Relaxed structures from a DFT study of one Cs atom on free-standing monolayer 1H-MoS2 with two neighbouring S vacancies in the upper face

They can include metastable forms and reference structures, such as a clean host or a free molecule. Learned potentials proposed many of the starting structures, and made any amorphous part.

A slab (CsMo27S52, net moment 1 μB), relaxed in r2SCAN+rVV10:
80
Lattice="14.2758 8.2421 0 -14.2758 8.2421 0 0 0 17" pbc="T T F"
S -0.821 1.361 5.853
S -11.854 9.586 5.922
S 0.78 15.082 5.874
S -5.552 4.106 6.044
S -2.392 4.134 5.967
S 0.809 4.103 5.971
S -10.286 6.854 5.969
S -0.786 6.868 6.041
S 10.283 9.596 5.978
S -0.765 12.35 6.015
S 2.368 12.33 5.994
S 5.569 12.33 6.037
S -2.337 15.121 5.962
S 3.983 4.085 6.072
S 2.395 6.841 6.064
S 5.564 6.836 6.091
S 8.742 6.848 6.068
S -7.126 6.863 6.059
S -3.964 6.872 6.061
S -8.715 9.61 6.073
S -5.542 9.616 6.091
S -2.369 9.616 6.073
S 0.799 9.597 6.061
S 3.971 9.584 6.068
S 7.14 9.584 6.063
S -7.124 12.347 6.095
S -3.94 12.362 6.075
Mo 0.776 2.155 7.402
Mo -2.367 2.253 7.443
Mo -11.958 7.73 7.437
Mo 13.561 7.83 7.407
Mo -0.792 4.99 7.544
Mo 0.816 13.337 7.503
Mo 3.949 13.272 7.547
Mo -7.136 5.022 7.602
Mo -3.956 5.014 7.586
Mo 2.376 4.984 7.593
Mo 5.555 5.004 7.647
Mo -8.741 7.766 7.595
Mo -5.546 7.772 7.63
Mo -2.366 7.771 7.616
Mo 0.801 7.759 7.612
Mo 3.969 7.758 7.634
Mo 7.161 7.766 7.632
Mo 10.379 7.793 7.567
Mo -10.347 10.476 7.602
Mo -7.137 10.515 7.647
Mo -3.941 10.535 7.639
Mo -0.769 10.538 7.614
Mo 2.379 10.527 7.604
Mo 5.558 10.512 7.615
Mo 8.743 10.513 7.594
Mo -5.521 13.274 7.637
Mo -2.308 13.314 7.58
S 0.745 3.94 9.048
S -2.334 4.019 9.084
S -5.538 4.103 9.149
S -0.782 6.804 9.141
S -10.432 6.855 9.077
S -12.109 9.44 9.084
S 10.423 9.608 9.107
S -0.713 12.45 9.121
S 2.353 12.434 9.107
S 5.526 12.368 9.139
S -2.157 15.226 9.082
S 3.93 4.059 9.172
S -7.16 6.849 9.165
S -3.948 6.834 9.167
S 2.369 6.813 9.169
S 5.564 6.849 9.192
S 8.801 6.88 9.163
S -8.765 9.577 9.173
S -5.536 9.604 9.194
S -2.348 9.612 9.18
S 0.806 9.604 9.167
S 3.962 9.613 9.174
S 7.163 9.609 9.171
S -7.119 12.35 9.199
S -3.892 12.396 9.169
Cs -0.8 1.473 11.147

A slab (CsMo27S52, net moment 1 μB), relaxed in r2SCAN+rVV10:
80
Lattice="14.2758 8.2421 0 -14.2758 8.2421 0 0 0 17" pbc="T T F"
S -0.816 1.382 5.871
S 2.384 1.429 5.919
S 0.777 15.098 5.85
S -2.406 4.132 5.991
S 0.8 4.154 5.966
S -10.309 6.896 5.968
S -0.805 6.905 6.034
S 11.935 6.906 5.959
S 0.788 9.628 6.042
S 10.319 9.652 6.011
S -0.815 12.355 5.975
S 2.391 12.351 5.965
S 5.562 12.374 6.039
S -5.557 4.14 6.058
S 3.973 4.136 6.069
S 7.138 4.146 6.092
S -7.145 6.9 6.061
S -3.982 6.894 6.065
S 2.388 6.886 6.056
S 5.565 6.882 6.088
S 8.744 6.896 6.072
S -5.565 9.647 6.087
S -2.397 9.639 6.06
S 3.976 9.62 6.058
S 7.15 9.63 6.071
S -8.738 9.653 6.069
S -3.966 12.394 6.065
Mo 0.725 2.267 7.433
Mo -12.012 7.841 7.399
Mo 13.57 7.835 7.405
Mo 0.775 13.315 7.441
Mo -2.311 2.284 7.499
Mo -0.8 5.031 7.544
Mo 3.933 13.308 7.541
Mo 3.908 2.29 7.598
Mo -3.962 5.044 7.601
Mo 2.363 5.035 7.592
Mo -7.148 5.061 7.609
Mo 5.546 5.051 7.643
Mo 8.743 5.071 7.634
Mo -8.763 7.812 7.59
Mo -5.564 7.805 7.631
Mo -2.385 7.804 7.612
Mo 0.789 7.798 7.6
Mo 3.965 7.8 7.628
Mo 7.16 7.808 7.635
Mo 10.384 7.834 7.577
Mo -7.156 10.555 7.643
Mo -3.962 10.566 7.629
Mo -0.792 10.562 7.592
Mo 2.372 10.556 7.584
Mo 5.554 10.554 7.614
Mo 8.748 10.554 7.611
Mo -2.329 13.34 7.564
S -10.482 6.922 9.046
S 2.131 1.282 9.081
S 0.729 4.027 9.073
S -2.324 4.066 9.104
S -0.794 6.848 9.136
S 12.116 7.008 9.079
S 0.792 9.642 9.147
S 10.432 9.646 9.119
S 5.509 12.41 9.139
S -0.736 12.471 9.105
S 2.321 12.459 9.081
S -5.548 4.143 9.164
S 3.919 4.109 9.17
S 7.145 4.149 9.196
S -7.183 6.892 9.166
S -3.962 6.872 9.171
S 2.359 6.863 9.163
S 5.557 6.893 9.19
S 8.797 6.92 9.165
S -8.787 9.621 9.169
S -5.555 9.641 9.189
S -2.365 9.646 9.168
S 7.157 9.649 9.177
S 3.952 9.653 9.165
S -3.909 12.429 9.16
Cs 0.889 15.06 11.15

A slab (CsMo27S52, net moment 1 μB), relaxed in r2SCAN+rVV10:
80
Lattice="14.2758 8.2421 0 -14.2758 8.2421 0 0 0 17" pbc="T T F"
Cs 13.475 7.781 5.432
S -0.799 1.383 8.271
S 0.815 4.134 8.348
S -10.285 6.881 8.347
S 11.919 6.884 8.344
S -11.852 9.639 8.29
S 0.794 15.107 8.275
S -5.548 4.127 8.433
S -2.39 4.121 8.372
S 3.986 4.124 8.438
S -7.124 6.88 8.437
S -3.962 6.878 8.444
S -0.788 6.881 8.423
S 2.394 6.874 8.438
S 8.735 6.875 8.443
S -8.71 9.633 8.438
S -2.373 9.625 8.447
S 0.799 9.618 8.436
S 3.973 9.615 8.445
S 7.145 9.616 8.445
S 10.31 9.634 8.379
S -3.953 12.372 8.445
S -0.774 12.36 8.384
S 2.369 12.357 8.376
S 5.565 12.361 8.422
S 7.15 4.129 8.463
S 5.563 6.87 8.462
S -5.543 9.627 8.462
Mo 0.792 2.221 9.797
Mo -11.949 7.808 9.801
Mo 13.522 7.813 9.804
Mo -2.335 2.252 9.87
Mo -0.787 5.003 9.93
Mo 10.369 7.814 9.949
Mo 0.788 13.346 9.878
Mo 3.941 13.302 9.93
Mo 3.937 2.272 9.964
Mo -7.136 5.045 9.986
Mo -3.95 5.027 9.977
Mo 2.377 5.018 9.966
Mo 5.556 5.035 10.013
Mo 8.75 5.053 10.007
Mo -8.739 7.792 9.966
Mo -5.546 7.787 10.008
Mo -2.367 7.786 9.995
Mo 0.8 7.782 9.988
Mo 3.969 7.788 10.008
Mo 7.159 7.792 10.008
Mo -7.136 10.537 10.013
Mo -3.947 10.548 10.009
Mo 5.558 10.541 9.995
Mo 8.749 10.536 9.982
Mo -0.776 10.554 9.985
Mo 2.377 10.552 9.98
Mo -2.323 13.32 9.951
S 0.756 3.984 11.442
S -10.441 6.901 11.446
S -2.321 4.033 11.481
S -5.537 4.123 11.539
S 3.935 4.09 11.54
S -0.781 6.823 11.522
S 2.371 6.842 11.545
S -7.163 6.874 11.545
S 8.792 6.9 11.54
S 12.088 6.982 11.469
S -12.082 9.505 11.458
S -8.764 9.606 11.541
S 0.802 9.628 11.541
S 10.424 9.619 11.501
S -3.904 12.409 11.541
S 5.52 12.397 11.521
S -0.732 12.464 11.502
S 2.336 12.46 11.484
S 7.154 4.131 11.568
S -3.946 6.852 11.551
S 5.562 6.874 11.566
S -5.54 9.623 11.566
S -2.352 9.63 11.554
S 3.96 9.64 11.551
S 7.162 9.632 11.552

A slab (CsMo27S52, net moment 1 μB), relaxed in r2SCAN+rVV10:
80
Lattice="14.2758 8.2421 0 -14.2758 8.2421 0 0 0 17" pbc="T T F"
Cs -13.454 8.702 5.441
S -0.817 1.357 8.27
S 2.425 1.404 8.292
S 0.808 4.132 8.333
S -10.298 6.87 8.335
S -2.345 15.119 8.326
S 0.777 15.076 8.261
S -5.553 4.116 8.429
S -2.4 4.107 8.367
S 3.986 4.121 8.431
S -7.133 6.871 8.429
S -3.97 6.868 8.436
S -0.796 6.876 8.411
S 2.393 6.867 8.427
S 8.741 6.869 8.436
S -8.714 9.627 8.43
S -2.382 9.615 8.435
S 0.794 9.607 8.422
S 3.975 9.604 8.434
S 7.149 9.609 8.44
S 10.314 9.627 8.381
S -0.788 12.339 8.367
S 2.372 12.338 8.358
S -3.957 12.365 8.433
S 5.562 12.351 8.413
S 5.566 6.864 8.454
S -5.549 9.619 8.453
S -7.127 12.364 8.455
Mo 0.77 2.232 9.79
Mo -11.974 7.81 9.78
Mo -0.75 16.032 9.8
Mo -2.326 2.249 9.874
Mo -0.793 4.999 9.918
Mo 10.378 7.804 9.943
Mo -2.326 13.311 9.937
Mo 0.776 13.313 9.856
Mo 3.933 13.289 9.917
Mo 3.936 2.271 9.959
Mo -7.143 5.036 9.979
Mo -3.956 5.019 9.972
Mo 2.373 5.012 9.956
Mo 5.555 5.029 10.005
Mo -8.75 7.785 9.955
Mo -5.554 7.779 9.999
Mo -2.375 7.778 9.985
Mo 0.796 7.773 9.975
Mo 3.969 7.779 9.998
Mo 7.161 7.785 10.001
Mo -7.141 10.53 10.005
Mo -3.953 10.539 9.999
Mo -0.783 10.541 9.972
Mo 2.375 10.538 9.965
Mo 5.556 10.532 9.986
Mo 8.749 10.528 9.981
Mo -5.527 13.287 9.998
S 2.176 1.262 11.444
S 0.746 3.987 11.436
S -10.463 6.898 11.425
S -2.322 4.034 11.477
S -5.543 4.117 11.535
S 3.932 4.088 11.534
S -3.954 6.846 11.543
S -0.786 6.818 11.51
S 2.367 6.836 11.534
S -7.175 6.868 11.535
S 8.795 6.892 11.532
S -8.77 9.596 11.533
S -2.359 9.621 11.544
S 0.798 9.618 11.528
S 3.957 9.63 11.541
S 7.16 9.623 11.547
S 10.427 9.611 11.495
S -3.906 12.4 11.53
S -0.739 12.449 11.491
S 2.328 12.444 11.469
S 5.512 12.389 11.512
S -2.187 15.209 11.463
S 5.562 6.868 11.558
S -5.546 9.615 11.557
S -7.124 12.366 11.559

A slab (CsMo27S52, net moment 1 μB), relaxed in r2SCAN+rVV10:
80
Lattice="14.2758 8.2421 0 -14.2758 8.2421 0 0 0 17" pbc="T T F"
Cs 0.824 0.477 5.436
S -0.86 1.386 8.242
S 0.771 15.045 8.242
S 2.381 1.374 8.321
S 0.798 4.127 8.324
S -2.421 4.157 8.321
S -10.302 6.868 8.325
S 11.954 6.901 8.344
S 2.391 12.308 8.32
S -5.564 4.124 8.403
S 3.97 4.097 8.443
S -7.146 6.884 8.419
S -3.988 6.894 8.416
S -0.804 6.893 8.389
S 2.389 6.852 8.419
S 8.748 6.869 8.434
S -8.742 9.63 8.443
S -2.394 9.628 8.421
S 0.79 9.602 8.403
S 3.978 9.582 8.416
S 7.142 9.595 8.421
S 10.286 9.623 8.352
S -0.798 12.337 8.352
S 5.568 12.34 8.389
S -3.952 12.382 8.434
S 7.142 4.122 8.463
S 5.565 6.845 8.452
S -5.565 9.637 8.452
Mo 0.694 2.236 9.801
Mo -2.358 2.321 9.822
Mo -11.991 7.724 9.801
Mo 13.611 7.857 9.779
Mo 0.832 13.28 9.822
Mo -3.969 5.041 9.944
Mo -0.809 5.016 9.893
Mo 10.382 7.82 9.934
Mo 2.382 10.525 9.944
Mo -2.311 13.321 9.934
Mo 3.941 13.274 9.892
Mo 3.903 2.252 9.975
Mo -7.148 5.038 9.958
Mo 2.358 5.002 9.956
Mo 5.544 5.019 10.012
Mo 8.75 5.051 10.001
Mo -8.764 7.781 9.956
Mo -5.566 7.792 9.989
Mo -2.386 7.791 9.967
Mo 0.79 7.773 9.958
Mo 3.966 7.766 9.988
Mo 7.161 7.78 9.993
Mo -7.156 10.532 10.012
Mo -0.784 10.54 9.954
Mo 5.555 10.521 9.967
Mo 8.737 10.534 9.954
Mo -3.957 10.552 9.993
S 2.095 1.209 11.426
S 0.711 3.998 11.431
S -10.457 6.857 11.431
S 12.135 7.005 11.422
S -5.548 4.123 11.51
S -2.34 4.067 11.457
S 3.911 4.077 11.541
S -0.797 6.829 11.49
S 2.356 6.834 11.524
S -7.178 6.864 11.524
S -3.964 6.858 11.525
S 8.803 6.902 11.528
S -8.789 9.589 11.541
S -2.36 9.628 11.53
S 0.797 9.616 11.51
S 3.958 9.621 11.525
S 7.159 9.624 11.53
S 10.425 9.645 11.463
S -3.896 12.414 11.528
S -0.71 12.447 11.463
S 2.353 12.423 11.456
S 5.516 12.378 11.49
S 7.149 4.126 11.564
S 5.559 6.865 11.554
S -5.551 9.622 11.554

A slab (CsMo27S52, net moment 1 μB), relaxed in r2SCAN+rVV10:
80
Lattice="14.2758 8.2421 0 -14.2758 8.2421 0 0 0 17" pbc="T T F"
Cs 0.793 2.35 5.448
S -0.845 1.362 8.245
S 0.767 15.099 8.244
S -2.402 4.145 8.326
S 0.799 4.128 8.337
S -10.285 6.862 8.322
S 11.936 6.895 8.332
S -11.848 9.596 8.283
S 10.277 9.614 8.341
S -5.559 4.121 8.399
S 3.979 4.104 8.423
S -7.13 6.877 8.413
S -3.97 6.89 8.416
S -0.796 6.884 8.402
S 2.387 6.861 8.42
S 5.559 6.855 8.443
S 8.738 6.865 8.425
S -8.714 9.624 8.425
S -5.546 9.632 8.445
S -2.375 9.632 8.431
S 0.791 9.612 8.42
S 3.965 9.6 8.423
S 7.134 9.599 8.418
S 2.361 12.343 8.351
S 5.564 12.343 8.392
S -7.126 12.363 8.448
S -3.946 12.378 8.432
S -0.773 12.363 8.375
Mo 0.776 2.166 9.763
Mo -2.382 2.275 9.817
Mo -11.952 7.741 9.79
Mo 13.55 7.834 9.794
Mo -3.962 5.031 9.94
Mo -0.806 5.005 9.905
Mo 2.372 5.003 9.947
Mo -8.745 7.78 9.947
Mo 10.37 7.811 9.928
Mo 8.736 10.527 9.95
Mo -2.316 13.326 9.939
Mo 0.812 13.349 9.862
Mo 3.944 13.284 9.901
Mo -7.142 5.036 9.956
Mo 5.55 5.021 9.996
Mo -5.552 7.788 9.984
Mo -2.374 7.788 9.973
Mo 0.794 7.774 9.97
Mo 3.963 7.773 9.988
Mo 7.155 7.781 9.986
Mo -10.346 10.494 9.951
Mo -7.141 10.531 9.999
Mo 2.373 10.541 9.96
Mo 5.552 10.526 9.969
Mo -3.948 10.55 9.994
Mo -0.776 10.552 9.972
Mo -5.527 13.29 9.992
S -2.345 4.038 11.448
S 0.739 3.95 11.401
S -10.434 6.868 11.434
S 12.097 6.992 11.445
S -12.109 9.455 11.432
S -5.542 4.118 11.504
S 3.925 4.074 11.524
S -3.956 6.849 11.523
S -0.791 6.818 11.501
S 2.363 6.827 11.526
S -7.165 6.863 11.519
S 5.557 6.862 11.546
S 8.791 6.896 11.521
S -8.77 9.592 11.526
S -5.543 9.619 11.549
S -2.356 9.628 11.538
S 0.799 9.619 11.525
S 3.957 9.627 11.53
S 7.157 9.623 11.527
S 10.411 9.625 11.471
S -3.902 12.411 11.527
S 2.348 12.448 11.465
S 5.522 12.382 11.494
S -0.72 12.465 11.481
S -7.127 12.366 11.552
